BaLaZn4 (P6/mmm)

The starting structure is a guess, made by putting other elements into another crystal's structure, and relaxing or resizing it with learned potentials.

The geometry is from r2SCAN (our DFT code, 500 eV cutoff) under symmetry constraints. Values from the hybrid HSE06 (our DFT code) follow a separate relaxation.

Computing times, on virtual CPUs of a shared Intel Xeon server
Method | k-points | One run
r2SCAN (our DFT code) | 9×9×5 | 57 s on 1 CPU
r2SCAN+D4 (VASP) | 9×9×5 | not given
HSE06 (our DFT code) | 7×7×4 | 52 s on 4 CPUs
HSE12s (our DFT code) | 7×7×4 | 54 s on 4 CPUs
One run is the wall time to compute the 6-atom cell from scratch, at fixed geometry with those k-points, plus any analysis of its bands, orbitals and charges, which differs between methods.

The plasma energy is the unscreened one, from the bands' slopes on the Fermi surface, which was sampled on a fine grid of its own, and not on the k-mesh. It is not the plasmon's energy, which is shifted by transitions between bands. Among metals that have been measured, Drude fits to optical data mostly come within 10% of such values for simple and noble metals. They are up to about 40% lower for transition metals and their compounds, and lower still for strongly correlated ones. The mean over directions is a root mean square, and can be far from the value in any one direction: here the values in the basal plane and along c differ by a factor of up to 2.4. The product ρλ of resistivity and mean free path follows from the Fermi surface alone, which was sampled on a fine grid of its own, and not on the k-mesh. It assumes one mean free path λ for all electrons, and gives neither ρ nor λ by itself. The smaller it is, the less resistivity a thin film's or wire's surfaces add. As a guide to real films it is rough: among metals that have been measured, fits to resistivity against thickness match it for some, and are larger for most, at times tenfold. The mean over directions is a harmonic one, and can be far from the value in any one direction: here the values in the basal plane and along c differ by a factor of up to 3.2. HSE06 tends to make a metal's bands too wide and its moments too large, so a GGA is often nearer to measurement.

Method | Formation energy (eV/atom) | Volume per atom (Å³) | Drude plasma energy (mean over directions), in eV | Resistivity times mean free path, ρλ (mean over directions), in 10⁻¹⁶ Ω m²
r2SCAN | −0.314 | 25.41 | 3.71 | 14.7
HSE06 | −0.301 | 26.31 | n/a | n/a

It has no band gap in r2SCAN, and the states at the Fermi level are mainly Zn p and La d. It has none in HSE06 or HSE12s either.

At 0 K, r2SCAN finds no imaginary vibration in a supercell of 108 atoms.

The crystal is hexagonal (P6/mmm). Its primitive cell in POSCAR format:
BaLaZn4
1.0
4.7175 0 0
-2.3588 4.0855 0
0 0 7.9095
Zn Ba La
4 1 1
Direct
0.3333 0.6667 0.3055
0.6667 0.3333 0.6945
0.6667 0.3333 0.3055
0.3333 0.6667 0.6945
0 0 0
0 0 0.5